Relaxed surfaces of Cu2SiZnS2Te2 (C2)

Miller indices refer to the conventional cell with roughly a = 7.9 Å, b = 11.2 Å, c = 5.6 Å, beta = 135.0°. A slab's termination, or an adsorbate's site, needn't be the most stable one. Unless it was free, the lattice is the bulk crystal's, which may come from another functional.

A (110) slab (6 Cu, 6 S, 3 Si, 6 Te and 3 Zn atoms), relaxed in r2SCAN with the first 8 atoms held:
24
Lattice="5.6416 0 0 2.7759 6.2059 0 0 0 28.5374" pbc="T T F"
Cu 5.552 2.589 12.17
Te 4.168 4.654 12.75
Cu 2.731 0.6 13.189
S 1.414 2.29 14.027
Si 2.686 3.968 14.645
Te 6.846 5.907 15.194
Zn 5.507 1.785 15.764
S 3.959 3.49 16.368
Te 3.777 1.991 7.273
Cu 5.746 0.819 8.037
Cu 5.073 3.74 8.531
S 4.324 5.824 9.084
Si 2.847 1.338 9.552
Te 6.934 3.255 10.12
Zn 2.664 5.376 10.805
S 4.057 0.926 11.314
Cu 5.383 5.2 17.217
Te 1.276 1.099 17.785
Cu 2.824 3.083 18.425
S 6.992 4.814 18.861
Si 5.406 0.307 19.664
Zn 5.106 4.404 20.095
Te 3.972 2.168 20.541
S 3.79 5.88 21.2

A (001) slab (12 Cu, 12 S, 6 Si, 12 Te and 6 Zn atoms), relaxed in r2SCAN:
48
Lattice="8.0575 0 0 0 11.0444 0 0 0 26.1563" pbc="T T F"
S 3.79 10.098 7.232
S 0.178 4.587 7.306
Cu 5.331 8.738 7.693
Zn 6.696 3.179 7.782
Te 1.949 7.311 8.732
Te 2.046 1.738 8.778
Te 5.944 6.858 9.032
Si 3.845 0.018 9.066
Te 6.053 1.321 9.204
Si 0.141 5.674 9.151
Cu 0.269 0.316 9.801
Cu 3.682 5.918 9.843
Cu 2.073 8.625 10.922
Zn 1.935 3.075 11.013
Cu 6.117 3.198 11.004
S 8.056 4.452 10.98
Zn 5.91 8.618 10.991
S 3.955 9.965 10.969
S 4.033 4.292 11.307
S 0.007 9.77 11.313
Te 6.053 1.571 13.028
Te 2.042 7.084 13
Cu 4 0.041 13.064
Si 8.033 0.013 13.068
Si 4.021 5.535 13.089
Cu 8.054 5.563 13.092
Te 6.002 7.093 13.129
Te 1.954 1.562 13.156
S 3.99 4.248 14.844
S 8.021 9.814 14.849
Zn 2.062 8.597 15.144
Cu 1.924 3.103 15.234
Zn 6.145 3.096 15.166
S 0.042 4.442 15.187
Cu 5.937 8.721 15.153
S 3.999 9.974 15.177
Cu 0.315 0.396 16.313
Cu 3.727 5.838 16.355
Si 3.856 0.152 17.005
Te 6.001 6.843 16.952
Te 6.11 1.336 17.124
Si 0.152 5.541 17.091
Te 2.048 1.789 17.424
Te 1.951 7.26 17.378
Zn 5.358 8.701 18.374
Cu 6.723 3.216 18.463
S 0.206 4.576 18.924
S 3.819 10.109 18.85

A (110) slab (12 Cu, 12 S, 6 Si, 12 Te and 6 Zn atoms), relaxed in r2SCAN with the first 20 atoms held:
48
Lattice="5.6416 0 0 -0.0897 12.4119 0 0 0 29.3789" pbc="T T F"
Cu 5.552 2.589 12.17
Cu 2.686 8.795 12.17
Te 4.168 4.654 12.75
Te 1.302 10.86 12.75
Cu 2.731 0.6 13.189
Cu 5.507 6.806 13.189
S 1.414 2.29 14.027
S 4.19 8.496 14.027
Si 2.686 3.968 14.645
Si 5.462 10.173 14.645
Te 1.205 5.907 15.194
Te 3.981 12.113 15.194
Zn 5.507 1.785 15.764
Zn 2.641 7.991 15.764
S 3.959 3.49 16.368
S 1.093 9.696 16.368
Cu 5.462 5.173 17.209
Cu 2.597 11.379 17.209
Te 1.302 1.032 17.789
Te 4.078 7.238 17.789
Te 3.823 2.051 7.379
Te 1.143 8.051 7.424
Cu 0.117 0.807 8.098
Cu 5.043 3.871 8.64
Cu 2.153 10.001 8.583
S 4.268 5.916 9.079
S 1.491 12.067 9.154
Si -0.004 7.533 9.497
Si 2.847 1.399 9.612
Te 4.074 9.457 10.124
Te 1.314 3.327 10.172
Zn 2.7 5.506 10.708
Zn 5.411 11.552 10.742
S 4.094 0.934 11.371
S 1.19 7.157 11.369
Cu 0.013 9.222 18.383
Cu 2.94 3.051 18.469
S 1.439 4.784 18.878
S 4.143 10.934 18.904
Si 5.41 0.223 19.627
Si 2.562 6.514 19.67
Zn 4.996 4.617 19.764
Zn 2.248 10.462 20.057
Cu 2.064 1.435 20.244
Te 1.062 8.306 20.58
Te 4.327 2.25 20.712
S 3.794 5.845 21.215
S 1.005 12.049 21.196

A (11-1) slab (6 Cu, 6 S, 3 Si, 6 Te and 3 Zn atoms), relaxed in r2SCAN with the first 10 atoms held:
24
Lattice="5.6643 0 0 -2.7875 6.2008 0 0 0 28.8341" pbc="T T F"
Cu 2.698 1.065 11.657
Te -1.57 5.246 12.154
Zn -0.134 3.162 12.728
S 4.191 1.362 13.523
Si 2.698 5.896 14.124
Te 1.302 3.918 14.753
Cu 2.654 1.772 15.185
S 1.116 0.185 15.827
Cu -0.179 4.7 16.681
Te 4.005 2.68 17.177
Te 1.134 1.754 6.98
Zn -0.592 6.003 8.204
S -1.438 3.902 8.584
Si -0.064 2.328 9.054
Te 4.195 0.316 9.733
Cu 2.684 4.329 10.19
S 1.205 2.722 10.847
Zn -0.096 0.679 17.79
S 1.335 5.072 18.423
Si 2.583 3.416 19.107
Cu -0.447 5.136 19.69
Te 1.365 1.352 19.94
Cu -0.528 2.689 20.629
S 3.591 4.137 20.86

A (12-1) slab (12 Cu, 12 S, 6 Si, 12 Te and 6 Zn atoms), relaxed in r2SCAN with the first 16 atoms held:
48
Lattice="5.6643 0 0 0.1787 15.7878 0 0 0 24.5014" pbc="T T F"
Cu 5.798 15.332 11.076
Zn 5.709 7.523 11.162
S 4.261 13.624 11.18
Te 4.268 1.716 11.349
S 4.37 5.563 11.343
Te 4.273 9.681 11.28
Si 5.664 3.791 11.383
Cu 5.754 11.753 11.452
Cu 2.832 5.423 13.049
Zn 2.921 13.401 13.135
S 1.295 3.714 13.153
Te 1.48 7.595 13.322
S 1.582 11.441 13.316
Te 1.486 15.559 13.253
Cu 2.788 1.844 13.425
Si 2.877 9.67 13.356
Te 3.958 6.012 6.926
S 4.259 9.734 7.087
Te 4.213 13.885 7.192
S 4.269 1.788 7.263
Cu 4.907 3.832 7.785
Zn 5.29 11.67 7.795
Si 4.931 7.966 8.039
Cu 5.45 0.101 8.096
Cu 3.048 9.426 9.018
Zn 2.924 1.733 9.051
S 1.088 7.88 9.098
Te 1.353 3.891 9.265
Cu 3.41 5.423 9.32
Te 1.614 11.628 9.388
Si 2.985 13.792 9.375
S 1.716 15.536 9.43
S 4.157 9.676 15.082
S 4.285 1.568 15.226
Zn 0.064 3.374 15.179
Te 4.239 5.613 15.217
Cu 5.539 7.837 15.301
Te 4.381 13.398 15.346
Si 5.717 15.536 15.33
Cu 0.746 11.689 15.416
Cu 2.412 1.539 16.398
Zn 2.449 9.66 16.629
Si 2.329 5.724 16.732
Cu 2.217 13.531 16.759
S 1.295 15.601 17.03
S 1.399 7.53 17.139
Te 1.382 3.595 17.508
Te 1.29 11.453 17.871
